Relaxed crystal structures

Na2Zn2AsP (P-6m2), relaxed in r2SCAN:
{"group": "P-6m2", "cell": {"a": 4.084, "c": 8.632}, "sites": [["Na", "2g", 0, 0, 0.2539], ["Zn", "1c", "1/3", "2/3", 0], ["As", "1e", "2/3", "1/3", 0], ["Zn", "1f", "2/3", "1/3", 0.5], ["P", "1d", "1/3", "2/3", 0.5]]}

Na2Zn2AsP (P-6m2), relaxed in HSE06:
{"group": "P-6m2", "cell": {"a": 4.113, "c": 8.675}, "sites": [["Na", "2g", 0, 0, 0.2541], ["Zn", "1c", "1/3", "2/3", 0], ["As", "1e", "2/3", "1/3", 0], ["Zn", "1f", "2/3", "1/3", 0.5], ["P", "1d", "1/3", "2/3", 0.5]]}

Na2Zn2AsP (P-6m2), relaxed in PBEsol:
{"group": "P-6m2", "cell": {"a": 4.072, "c": 8.604}, "sites": [["Na", "2g", 0, 0, 0.2541], ["Zn", "1c", "1/3", "2/3", 0], ["As", "1e", "2/3", "1/3", 0], ["Zn", "1f", "2/3", "1/3", 0.5], ["P", "1d", "1/3", "2/3", 0.5]]}

Na2Zn2AsP (Pmmn), relaxed in r2SCAN:
{"group": "Pmmn", "origin": 2, "cell": {"a": 4.079, "b": 8.654, "c": 7.067}, "sites": [["Na", "4e", 0.25, -0.0025, 0.75], ["Zn", "2a", 0.25, 0.25, 0.0755], ["As", "2a", 0.25, 0.25, 0.4162], ["Zn", "2b", 0.25, 0.75, 0.4078], ["P", "2b", 0.25, 0.75, 0.0816]]}

Na2Zn2AsP (P4mm), relaxed in r2SCAN:
{"group": "P4mm", "cell": {"a": 4.088, "c": 6.953}, "sites": [["Zn", "2c", 0.5, 0, 0], ["As", "1a", 0, 0, 0.2221], ["P", "1b", 0.5, 0.5, 0.7937], ["Na", "1a", 0, 0, 0.6547], ["Na", "1b", 0.5, 0.5, 0.3616]]}
